Relaxed structures from a DFT study of an O vacancy holding one H in amorphous Ga-Zn oxide (Ga:Zn = 1:1)

They can include metastable forms and reference structures, such as a clean host or a free molecule. Learned potentials proposed many of the starting structures, and made any amorphous part.

A periodic cell (Ga36HO89Zn36, charge +1), relaxed in r2SCAN:
162
Lattice="12.7133 0 0 0 12.7133 0 0 0 12.7133" pbc="T T T"
Zn 3.652 9.009 0.028
O 2.901 1.539 0.116
Zn 2.642 12.18 0.125
Ga 6.892 9.355 0.253
O 9.676 3.561 0.429
Ga 4.432 6.071 0.385
O 5.206 9.892 0.634
O 8.024 10.761 0.571
O 12.508 9.113 0.684
Zn 5.003 1.811 0.84
Ga 1.391 2.377 0.78
O 2.959 5.008 0.809
O 0.353 6.463 0.782
O 5.793 12.66 1.008
O 7.032 2.549 1.083
Zn 12.345 12.338 1.076
Ga 7.697 12.5 1.142
O 7.512 7.955 1.265
O 10.721 11.364 1.401
O 0.076 1.373 1.539
Ga 6.348 4.189 1.473
O 2.968 8.107 1.627
Zn 9.331 8.245 1.688
Zn 9.575 4.846 1.823
Zn 1.13 7.94 1.787
Ga 4.963 11.198 1.927
O 3.144 11.474 1.901
O 5.117 6.338 2.143
O 10.33 6.597 2.054
O 4.792 3.33 2.186
Ga 11.744 9.852 2.28
O 1.731 3.15 2.432
O 7.582 4.933 2.647
O 0.215 11.181 2.634
Ga 3.121 4.296 2.702
Zn 6.938 6.841 2.692
O 8.218 0.011 2.863
Ga 3.797 7.323 3.046
O 10.034 9.487 3.053
Zn 9.845 11.748 3.196
Zn 0.835 1.626 3.344
O 12.58 8.29 3.288
O 6.041 10.787 3.324
Ga 1.87 11.336 3.293
O 9.896 3.832 3.498
Ga 11.467 6.786 3.481
O 2.739 5.907 3.583
O 12.461 5.266 3.763
Ga 5.136 2.48 3.878
O 4.922 0.703 4.005
Ga 8.172 3.796 4.131
Zn 6.678 12.491 4.064
O 1.787 0.241 4.156
O 4.535 8.417 4.289
O 2.027 9.778 4.294
H 12.181 2.404 4.408
Ga 11.481 3.877 4.405
O 7.588 7.669 4.402
Zn 6.33 9.237 4.353
O 6.833 2.634 4.528
O 3.732 3.493 4.462
Zn 9.482 8.622 4.721
Zn 1.352 5.599 4.859
O 10.659 12.239 4.871
O 10.721 7.191 5.122
Zn 0.469 8.887 5.132
Zn 3.386 0.322 5.2
Ga 3.521 9.615 5.299
O 8.176 4.924 5.627
Zn 10.658 1.15 5.739
O 9.176 2.399 5.861
Ga 7.465 6.601 5.927
O 3.885 11.294 5.854
Ga 3.024 3.316 6.139
O 1.39 4.082 6.062
O 0.906 7.079 6.114
O 7.037 12.423 6.056
Zn 7.41 1.625 6.223
O 11.2 4.467 6.226
O 9.483 9.809 6.198
O 6.285 9.612 6.292
Zn 11.126 10.97 6.258
Zn 11.621 6.444 6.627
O 12.705 9.958 6.637
O 2.98 1.561 6.686
Ga 9.449 4.019 6.699
O 5.699 6.611 6.672
Zn 8.053 10.947 6.773
Zn 5.482 11.444 6.841
O 3.496 8.561 6.884
O 11.578 1.861 7.318
Zn 12.707 3.46 7.258
O 4.422 3.819 7.281
Ga 5.346 8.391 7.281
O 8.41 7.011 7.41
Ga 2.163 7.391 7.433
Ga 4.914 5.446 7.907
Zn 9.125 8.694 7.859
O 6.881 2.281 7.972
O 10.818 11.886 8.075
Zn 5.016 2.24 8.234
Zn 0.981 10.353 8.216
O 3.143 6.044 8.327
Zn 2.258 1.065 8.36
O 9.037 4.168 8.462
O 11.659 6.292 8.578
O 8.173 10.258 8.596
Ga 10.902 0.905 8.733
O 5.184 11.002 8.7
Zn 7.831 5.815 8.841
O 1.261 8.291 8.769
O 2.077 11.822 8.838
O 1.036 3.722 8.907
O 5.786 8.467 9.022
O 10.669 8.918 9.018
Ga 8.178 2.668 9.206
O 4.1 0.976 9.274
Ga 12.18 7.919 9.282
O 9.147 1.092 9.442
O 5.987 5.493 9.434
Ga 2.45 4.728 9.537
Ga 10.84 10.685 9.462
Ga 3.805 11.806 9.544
Ga 6.66 10.11 9.619
Ga 10.649 5.392 9.933
O 12.636 10.638 10.019
O 12.001 1.07 10.168
O 11.218 3.637 10.227
O 3.792 3.68 10.245
O 9.06 6.327 10.17
O 1.746 1.549 10.283
Ga 0.179 2.733 10.272
Zn 5.702 7.278 10.497
Zn 0.708 12.47 10.455
O 6.959 11.719 10.648
Zn 2.044 7.709 10.661
Ga 8.595 12.526 10.726
Ga 3.49 1.906 10.933
O 7.634 3.222 10.851
O 1.822 5.838 10.869
O 9.949 11.319 10.917
Zn 5.73 3.873 10.952
O 12.623 8.133 11.05
Zn 8.842 7.832 11.208
O 7.115 8.783 11.184
O 3.868 11.914 11.363
O 2.287 9.378 11.493
O 5.243 1.899 11.612
Zn 5.64 12.65 11.637
O 11.22 5.843 11.675
Ga 0.533 9.898 11.745
O 4.307 7.318 11.786
O 0.587 3.543 12.208
Zn 11.24 3.971 12.207
O 0.807 11.719 12.31
O 8.471 0.713 12.379
Ga 8.287 2.575 12.469
Ga 11.7 7.404 12.533
O 10.062 8.481 12.52
O 5.838 4.962 12.6
Ga 1.373 5.282 12.572
Zn 9.855 10.484 12.65

A periodic cell (Ga36HO89Zn36, charge +1), relaxed in HSE06:
162
Lattice="12.7133 0 0 0 12.7133 0 0 0 12.7133" pbc="T T T"
Zn 3.658 8.976 0.04
O 2.889 1.545 0.107
Zn 2.645 12.187 0.124
Ga 6.893 9.346 0.25
O 9.673 3.555 0.42
Ga 4.442 6.055 0.397
O 5.21 9.888 0.621
O 8.02 10.753 0.561
O 12.505 9.121 0.672
Zn 5.006 1.801 0.838
Ga 1.389 2.383 0.779
O 2.961 5.01 0.818
O 0.361 6.475 0.769
O 5.794 12.649 1.002
O 7.034 2.54 1.074
Zn 12.35 12.338 1.074
Ga 7.694 12.488 1.134
O 7.514 7.952 1.266
O 10.724 11.366 1.404
O 0.08 1.376 1.536
Ga 6.352 4.17 1.478
O 2.966 8.111 1.653
Zn 9.339 8.223 1.682
Zn 9.573 4.823 1.834
Zn 1.126 7.948 1.782
Ga 4.962 11.186 1.913
O 3.148 11.475 1.9
O 10.32 6.575 2.079
O 4.799 3.321 2.192
O 5.116 6.335 2.15
Ga 11.743 9.851 2.272
O 1.743 3.142 2.431
O 7.576 4.919 2.649
O 0.225 11.168 2.617
Ga 3.128 4.288 2.705
Zn 6.942 6.83 2.689
O 8.208 12.711 2.851
O 10.046 9.47 3.039
Ga 3.795 7.31 3.053
Zn 9.859 11.783 3.191
Zn 0.845 1.617 3.334
O 12.578 8.29 3.283
O 6.026 10.773 3.315
Ga 1.872 11.329 3.287
O 9.886 3.817 3.512
Ga 11.464 6.794 3.485
O 2.748 5.892 3.589
O 12.449 5.27 3.777
Ga 5.144 2.481 3.884
O 4.923 0.712 4.005
Ga 8.165 3.802 4.141
Zn 6.665 12.474 4.054
O 1.784 0.227 4.152
O 4.522 8.405 4.296
O 2.029 9.781 4.295
H 12.155 2.407 4.435
Ga 11.466 3.889 4.417
O 7.578 7.663 4.407
Zn 6.31 9.228 4.361
O 6.834 2.64 4.535
O 3.745 3.493 4.463
Zn 9.486 8.624 4.715
Zn 1.352 5.592 4.858
O 10.681 12.254 4.863
O 10.732 7.202 5.127
Zn 0.476 8.887 5.131
Zn 3.384 0.32 5.193
Ga 3.518 9.611 5.298
O 8.174 4.93 5.631
Zn 10.687 1.174 5.723
O 3.884 11.288 5.842
O 9.181 2.395 5.869
Ga 7.458 6.605 5.933
O 7.034 12.413 6.044
Ga 3.037 3.321 6.136
O 1.397 4.069 6.055
O 0.916 7.075 6.118
Zn 7.419 1.61 6.222
O 11.188 4.467 6.234
O 9.48 9.818 6.186
O 6.272 9.608 6.297
Zn 11.122 10.982 6.26
Zn 11.631 6.439 6.625
O 12.71 9.975 6.625
O 3.009 1.571 6.686
Ga 9.438 4.012 6.699
O 5.696 6.619 6.687
Zn 8.044 10.939 6.77
Zn 5.474 11.441 6.835
O 3.492 8.562 6.882
O 11.595 1.856 7.322
Zn 0.001 3.461 7.257
O 4.418 3.837 7.287
Ga 5.337 8.395 7.291
O 8.391 7.024 7.415
Ga 2.166 7.394 7.434
Zn 9.129 8.705 7.848
Ga 4.911 5.457 7.919
O 6.87 2.238 7.975
O 10.822 11.895 8.083
Zn 5.003 2.238 8.212
Zn 0.98 10.367 8.205
O 3.139 6.05 8.333
Zn 2.263 1.061 8.352
O 9.003 4.143 8.449
O 11.66 6.312 8.584
O 8.153 10.251 8.588
Ga 10.902 0.911 8.733
O 5.185 11.033 8.701
Zn 7.849 5.804 8.844
O 1.259 8.297 8.761
O 2.079 11.831 8.834
O 1.036 3.739 8.913
O 5.739 8.497 9.037
O 10.682 8.941 8.995
Ga 8.16 2.649 9.201
O 4.09 0.987 9.278
Ga 12.18 7.941 9.27
O 9.149 1.089 9.445
O 5.991 5.509 9.434
Ga 2.451 4.735 9.544
Ga 10.851 10.696 9.465
Ga 3.801 11.82 9.542
Ga 6.648 10.121 9.611
Ga 10.677 5.416 9.95
O 12.642 10.644 10.021
O 12 1.088 10.163
O 3.789 3.685 10.248
O 11.231 3.661 10.227
O 9.079 6.323 10.169
O 1.741 1.564 10.276
Ga 0.181 2.744 10.267
Zn 5.703 7.287 10.5
Zn 0.702 12.485 10.457
Zn 2.023 7.717 10.647
O 6.963 11.716 10.647
Ga 8.597 12.521 10.724
O 7.626 3.197 10.849
Ga 3.482 1.913 10.931
O 1.834 5.842 10.879
O 9.948 11.314 10.913
Zn 5.729 3.866 10.966
O 12.619 8.146 11.037
Zn 8.836 7.814 11.226
O 7.117 8.77 11.185
O 3.863 11.916 11.355
O 2.286 9.364 11.513
O 5.228 1.896 11.614
Zn 5.635 12.648 11.63
O 11.226 5.853 11.689
Ga 0.544 9.907 11.743
O 4.324 7.302 11.808
O 0.59 3.553 12.217
Zn 11.239 3.975 12.204
O 0.81 11.724 12.304
O 8.47 0.705 12.376
Ga 8.289 2.564 12.466
Ga 11.715 7.419 12.522
O 10.069 8.475 12.524
O 5.842 4.948 12.615
Ga 1.381 5.287 12.576
Zn 9.853 10.485 12.653

A periodic cell (Ga36HO89Zn36, charge -1), relaxed in r2SCAN:
162
Lattice="12.7133 0 0 0 12.7133 0 0 0 12.7133" pbc="T T T"
Zn 3.678 8.996 0.024
Zn 2.647 12.225 0.152
O 3.04 1.502 0.338
Ga 6.92 9.298 0.262
O 9.634 3.593 0.429
Ga 4.508 6.068 0.386
O 5.24 9.888 0.599
O 8.057 10.716 0.552
Ga 1.439 2.361 0.747
O 12.529 9.166 0.688
Zn 5 1.783 0.826
O 3.006 5.077 0.851
O 0.38 6.561 0.866
O 5.82 12.61 0.955
O 7.022 2.505 1.05
Zn 12.369 12.335 1.08
Ga 7.709 12.459 1.097
O 7.525 7.966 1.376
O 10.743 11.345 1.383
O 0.125 1.359 1.536
Ga 6.414 4.168 1.485
O 3.008 8.178 1.674
Zn 9.353 8.231 1.747
Zn 1.176 8.034 1.83
Zn 9.547 4.831 1.878
Ga 4.985 11.176 1.917
O 3.156 11.403 1.907
O 4.824 3.377 2.136
O 5.159 6.361 2.151
O 10.304 6.58 2.166
Ga 11.755 9.859 2.297
O 1.78 3.144 2.437
Ga 3.151 4.306 2.698
O 7.609 4.889 2.705
O 0.217 11.192 2.666
O 8.26 0.003 2.805
Zn 6.977 6.789 2.769
Ga 3.819 7.303 3.047
O 10.041 9.507 3.097
Zn 9.83 11.675 3.171
Zn 0.891 1.637 3.336
O 12.575 8.305 3.282
O 6.1 10.732 3.287
Ga 1.883 11.297 3.311
O 9.95 3.804 3.495
Ga 11.521 6.762 3.519
O 2.755 5.909 3.604
O 5.002 0.682 3.672
Ga 5.17 2.477 3.777
O 12.534 5.256 3.77
Zn 6.725 12.466 3.982
O 1.841 0.226 4.142
Ga 8.266 3.741 4.277
O 4.564 8.373 4.31
O 1.994 9.721 4.306
H 12.22 2.377 4.362
O 3.823 3.519 4.421
Ga 11.541 3.862 4.403
Zn 6.35 9.204 4.373
O 6.793 2.665 4.535
O 7.617 7.628 4.484
Zn 9.51 8.56 4.758
O 10.648 12.18 4.846
Zn 1.416 5.493 4.923
Zn 3.563 0.301 4.954
O 10.873 7.258 5.188
Zn 0.429 8.803 5.163
Ga 3.509 9.555 5.278
Zn 10.508 1.086 5.669
O 9.065 2.382 5.662
O 8.276 4.884 5.742
O 3.92 11.26 5.679
Ga 7.51 6.517 6.003
O 7.024 12.419 5.96
Ga 3.191 3.243 6.114
O 1.515 3.936 6.053
O 0.952 7.013 6.145
Zn 7.299 1.643 6.191
O 11.247 4.456 6.162
O 9.452 9.794 6.202
O 6.266 9.629 6.311
Zn 11.11 10.927 6.251
O 3.66 1.465 6.514
O 12.684 9.922 6.637
Zn 11.688 6.304 6.67
O 5.705 6.612 6.741
Zn 8.01 10.939 6.715
Ga 9.709 3.707 6.82
Zn 5.436 11.495 6.759
O 3.497 8.564 6.896
O 11.06 2.081 7.298
Zn 0.483 2.748 7.29
Ga 5.355 8.387 7.302
O 4.421 3.847 7.382
O 8.334 7.065 7.518
Ga 2.18 7.379 7.467
Zn 2.003 0.928 7.753
Zn 9.094 8.737 7.899
O 6.783 2.081 7.992
Ga 4.912 5.458 7.996
O 10.791 11.883 8.035
Zn 4.895 2.039 8.076
Zn 0.967 10.337 8.203
O 8.958 4.013 8.446
O 3.152 6.092 8.435
O 11.66 6.287 8.644
O 8.106 10.322 8.566
O 5.17 11.29 8.646
Ga 10.791 0.906 8.683
O 2.026 11.845 8.731
O 1.248 8.302 8.773
Zn 7.913 5.704 8.856
O 0.999 3.787 9.017
O 10.674 8.958 9.002
O 5.625 8.637 9.082
O 3.686 1.145 9.248
Ga 8.058 2.567 9.206
Ga 12.164 7.933 9.285
O 9.065 1.016 9.461
O 6.028 5.545 9.484
Ga 6.552 10.245 9.516
Ga 10.887 10.72 9.455
Ga 3.705 11.981 9.491
Ga 2.406 4.77 9.632
O 12.008 1.059 9.993
Ga 10.75 5.375 10.049
O 12.666 10.686 10.012
O 9.113 6.218 10.219
Ga 0.144 2.721 10.278
O 11.203 3.611 10.384
O 3.734 3.789 10.436
Zn 0.762 12.559 10.417
Zn 5.777 7.323 10.508
Zn 2.046 7.735 10.663
O 6.922 11.652 10.719
Ga 8.567 12.455 10.739
O 7.584 3.178 10.849
O 9.948 11.28 10.909
O 1.543 1.663 10.981
Ga 3.387 1.984 10.958
Zn 5.696 3.858 10.98
O 1.774 5.902 10.951
O 12.595 8.194 11.051
O 7.167 8.637 11.238
Zn 8.866 7.701 11.284
O 3.803 11.91 11.312
O 5.185 1.864 11.541
O 2.294 9.381 11.512
Zn 5.565 12.63 11.627
Ga 0.554 9.945 11.738
O 11.261 5.867 11.78
O 4.347 7.317 11.797
O 0.822 11.738 12.305
O 8.493 0.689 12.362
Zn 11.299 3.989 12.369
Ga 8.293 2.558 12.45
O 0.553 3.693 12.456
O 5.92 4.968 12.616
Ga 11.753 7.455 12.567
O 10.073 8.442 12.576
Zn 9.887 10.436 12.641
Ga 1.39 5.351 12.678

A periodic cell (Ga36HO89Zn36, charge -1), relaxed in HSE06:
162
Lattice="12.7133 0 0 0 12.7133 0 0 0 12.7133" pbc="T T T"
Zn 3.685 8.965 0.023
Zn 2.642 12.232 0.141
O 3.009 1.511 0.325
Ga 6.924 9.258 0.304
O 9.643 3.577 0.414
Ga 4.515 6.054 0.391
O 8.041 10.709 0.502
O 5.244 9.88 0.581
O 12.541 9.172 0.681
Zn 4.981 1.774 0.827
Ga 1.434 2.374 0.796
O 3.014 5.073 0.864
O 0.397 6.573 0.867
O 5.811 12.599 0.945
O 7.026 2.495 1.037
Zn 12.369 12.335 1.085
Ga 7.7 12.438 1.074
O 10.747 11.328 1.371
Ga 6.421 4.147 1.484
O 7.517 8.049 1.544
O 0.12 1.36 1.562
O 3.017 8.189 1.691
Zn 1.185 8.044 1.833
Zn 9.371 8.205 1.778
Zn 9.552 4.792 1.888
Ga 4.977 11.156 1.897
O 3.154 11.409 1.9
O 4.831 3.366 2.131
O 5.162 6.355 2.153
O 10.297 6.547 2.196
Ga 11.761 9.854 2.288
O 1.808 3.122 2.482
Ga 3.164 4.309 2.705
O 7.61 4.869 2.703
O 0.225 11.18 2.655
Zn 6.978 6.752 2.812
O 8.253 12.686 2.775
Ga 3.829 7.3 3.044
O 10.068 9.503 3.106
Zn 9.834 11.669 3.157
O 12.577 8.299 3.278
O 6.068 10.73 3.284
Ga 1.885 11.285 3.306
Zn 0.878 1.621 3.36
O 9.949 3.789 3.512
Ga 11.527 6.762 3.523
O 2.759 5.914 3.592
O 4.996 0.71 3.67
Ga 5.184 2.495 3.78
O 12.53 5.254 3.785
Zn 6.709 12.47 3.944
O 1.829 0.203 4.146
Ga 8.269 3.753 4.303
O 4.561 8.358 4.32
O 2.003 9.709 4.295
H 12.195 2.372 4.409
O 3.87 3.567 4.425
Ga 11.532 3.874 4.418
Zn 6.342 9.194 4.367
O 6.802 2.669 4.532
O 7.614 7.626 4.52
Zn 9.515 8.546 4.761
O 10.65 12.183 4.833
Zn 3.554 0.316 4.937
Zn 1.423 5.517 4.911
O 10.889 7.255 5.191
Zn 0.439 8.803 5.16
Ga 3.511 9.548 5.272
Zn 10.509 1.102 5.627
O 3.901 11.261 5.639
O 9.058 2.387 5.654
O 8.266 4.896 5.752
O 7.028 12.423 5.921
O 1.55 3.966 6.036
Ga 7.507 6.522 6.034
Ga 3.22 3.276 6.102
Zn 7.296 1.645 6.185
O 11.248 4.444 6.181
O 0.969 7.022 6.152
O 9.454 9.794 6.19
Zn 11.11 10.932 6.244
O 6.249 9.643 6.311
O 3.659 1.494 6.49
O 12.698 9.946 6.616
Zn 11.694 6.297 6.673
Zn 8.018 10.949 6.668
Zn 5.429 11.517 6.685
Ga 9.733 3.655 6.846
O 5.704 6.639 6.774
O 3.502 8.578 6.905
O 11.011 2.07 7.294
Zn 0.503 2.797 7.256
Ga 5.356 8.409 7.325
O 4.433 3.874 7.382
O 8.32 7.08 7.546
Ga 2.187 7.39 7.474
Zn 1.972 0.936 7.72
Zn 9.08 8.762 7.9
O 6.769 2.038 7.991
Ga 4.914 5.477 8.017
O 10.789 11.875 8.033
Zn 4.879 2.056 8.062
Zn 0.962 10.348 8.196
O 8.926 3.973 8.434
O 3.154 6.108 8.449
O 8.088 10.367 8.529
O 5.128 11.364 8.577
Ga 10.767 0.892 8.668
O 11.682 6.3 8.651
O 2.008 11.869 8.717
O 1.248 8.312 8.771
Zn 7.937 5.689 8.869
O 1.008 3.821 9.002
O 10.686 8.973 8.97
O 5.639 8.705 9.105
O 3.676 1.176 9.245
Ga 8.035 2.539 9.201
Ga 12.165 7.951 9.28
Ga 6.502 10.36 9.401
O 9.054 0.998 9.461
O 6.036 5.568 9.488
Ga 10.893 10.721 9.454
Ga 3.679 12.027 9.469
Ga 2.407 4.787 9.646
O 11.999 1.054 9.957
O 12.666 10.684 10.012
Ga 10.808 5.38 10.061
Ga 0.151 2.703 10.207
O 9.157 6.167 10.22
O 11.246 3.618 10.384
O 3.731 3.801 10.44
Zn 0.747 12.563 10.417
Zn 5.787 7.346 10.525
Zn 2.035 7.737 10.66
O 6.898 11.663 10.681
Ga 8.558 12.434 10.733
O 7.571 3.146 10.845
O 1.531 1.679 10.944
O 9.934 11.259 10.899
Ga 3.37 2.002 10.955
Zn 5.694 3.853 10.997
O 1.771 5.902 10.969
O 12.586 8.205 11.044
O 3.786 11.92 11.282
Zn 8.886 7.577 11.371
O 7.195 8.454 11.373
O 5.158 1.864 11.55
O 2.29 9.373 11.526
Zn 5.546 12.628 11.625
Ga 0.562 9.95 11.739
O 11.282 5.864 11.796
O 4.329 7.29 11.798
O 8.482 0.674 12.347
O 0.815 11.745 12.298
Ga 8.298 2.543 12.444
Zn 11.322 3.972 12.367
O 0.566 3.702 12.521
O 5.928 4.962 12.628
Ga 11.778 7.456 12.568
O 10.088 8.409 12.616
Zn 9.877 10.41 12.636
Ga 1.399 5.35 12.696

A periodic cell (Ga36HO89Zn36, charge +1), relaxed in r2SCAN:
162
Lattice="12.7133 0 0 0 12.7133 0 0 0 12.7133" pbc="T T T"
Zn 3.648 8.988 0.051
Zn 2.639 12.174 0.146
O 2.908 1.534 0.16
Ga 6.889 9.34 0.261
O 9.692 3.538 0.422
Ga 4.454 6.055 0.397
O 5.202 9.885 0.638
O 8.015 10.749 0.57
O 12.503 9.091 0.709
O 2.98 4.996 0.828
O 0.371 6.443 0.797
Zn 4.999 1.796 0.856
Ga 1.4 2.347 0.879
O 5.792 12.647 1.017
O 7.038 2.528 1.083
Zn 12.338 12.342 1.106
Ga 7.699 12.484 1.151
O 7.512 7.941 1.271
O 10.711 11.361 1.415
Ga 6.376 4.171 1.488
O 0.033 1.383 1.582
O 2.958 8.099 1.65
Zn 9.334 8.223 1.69
Zn 9.596 4.825 1.822
Zn 1.12 7.925 1.819
Ga 4.955 11.187 1.938
O 3.137 11.465 1.916
O 10.352 6.583 2.04
O 4.809 3.323 2.201
O 5.132 6.341 2.152
Ga 11.729 9.829 2.297
O 1.743 3.14 2.509
O 0.191 11.16 2.648
Ga 3.141 4.282 2.71
O 7.604 4.914 2.66
Zn 6.963 6.817 2.703
O 8.218 0.005 2.869
Ga 3.818 7.326 3.051
O 10.027 9.466 3.054
Zn 9.876 11.793 3.211
O 12.57 8.243 3.322
O 6.039 10.783 3.33
Ga 1.838 11.386 3.3
Zn 0.53 1.716 3.492
O 9.943 3.87 3.507
Ga 11.439 6.723 3.512
O 2.786 5.893 3.608
O 12.452 5.221 3.811
Ga 5.185 2.471 3.88
O 4.917 0.705 4.011
O 1.732 0.324 4.085
Zn 6.676 12.488 4.07
Ga 8.235 3.767 4.152
Ga 11.6 3.628 4.31
O 4.522 8.432 4.3
O 2 9.819 4.311
O 7.583 7.666 4.413
Zn 6.327 9.231 4.358
O 6.882 2.605 4.523
O 3.819 3.524 4.508
Zn 9.485 8.629 4.728
Zn 1.323 5.727 4.787
O 10.683 12.286 4.879
Zn 3.325 0.328 5.14
O 10.696 7.181 5.14
Zn 0.444 8.908 5.134
H 1.075 3.366 5.334
Ga 3.503 9.637 5.297
Zn 10.878 1.301 5.577
O 8.19 4.918 5.64
O 9.236 2.413 5.831
O 3.867 11.321 5.842
Ga 7.478 6.592 5.934
O 1.432 3.995 5.997
O 0.917 7.055 6.145
O 7.038 12.424 6.061
Zn 7.504 1.6 6.217
Ga 3.19 3.268 6.181
O 9.49 9.822 6.2
O 11.259 4.463 6.262
O 6.277 9.627 6.295
Zn 11.123 11.014 6.261
Zn 11.596 6.429 6.636
O 2.906 1.545 6.656
Ga 9.499 4.028 6.684
O 5.701 6.611 6.682
O 12.686 9.951 6.654
Zn 8.045 10.941 6.773
Zn 5.465 11.465 6.827
O 3.494 8.576 6.887
O 11.628 1.835 7.336
Ga 5.345 8.4 7.281
Zn 12.551 3.546 7.446
O 4.47 3.794 7.381
O 8.406 7.019 7.423
Ga 2.175 7.407 7.454
Ga 4.939 5.463 7.939
Zn 9.139 8.702 7.854
O 6.96 2.286 7.964
O 10.839 11.853 8.097
Zn 0.969 10.357 8.226
Zn 5.14 2.217 8.345
O 3.142 6.017 8.309
Zn 2.252 1.079 8.366
O 9.088 4.173 8.462
O 11.681 6.275 8.597
O 8.167 10.252 8.596
Ga 10.925 0.874 8.723
O 5.18 11.021 8.693
Zn 7.858 5.804 8.845
O 1.266 8.288 8.791
O 2.067 11.83 8.85
O 1.082 3.698 8.903
O 5.756 8.477 9.031
O 10.664 8.893 9.047
Ga 8.245 2.672 9.214
O 4.091 0.991 9.266
Ga 12.186 7.908 9.303
O 9.179 1.079 9.456
O 6.01 5.499 9.459
Ga 10.847 10.662 9.486
Ga 3.8 11.816 9.543
Ga 2.477 4.725 9.565
Ga 6.651 10.114 9.612
Ga 10.661 5.385 9.956
O 12.642 10.614 10.044
O 12.018 1.054 10.17
O 11.27 3.633 10.219
O 9.072 6.315 10.187
O 1.762 1.54 10.31
Ga 0.212 2.705 10.309
O 3.805 3.679 10.291
Zn 5.721 7.289 10.516
Zn 0.713 12.45 10.474
O 6.957 11.717 10.644
Zn 2.03 7.7 10.696
Ga 8.601 12.512 10.729
O 7.652 3.205 10.852
O 1.823 5.822 10.887
O 9.945 11.296 10.93
Ga 3.492 1.897 10.968
Zn 5.752 3.86 10.976
O 12.627 8.111 11.075
Zn 8.852 7.836 11.205
O 7.115 8.773 11.187
O 3.853 11.942 11.362
O 2.285 9.371 11.52
O 5.249 1.884 11.621
O 11.225 5.817 11.701
Zn 5.644 12.628 11.658
O 4.315 7.303 11.801
Ga 0.53 9.885 11.776
O 0.608 3.511 12.249
Zn 11.272 3.941 12.223
O 0.801 11.711 12.336
O 8.473 0.693 12.383
Ga 8.299 2.554 12.475
O 10.068 8.469 12.526
O 5.861 4.949 12.618
Ga 1.388 5.253 12.596
Ga 11.701 7.378 12.562
Zn 9.853 10.472 12.668
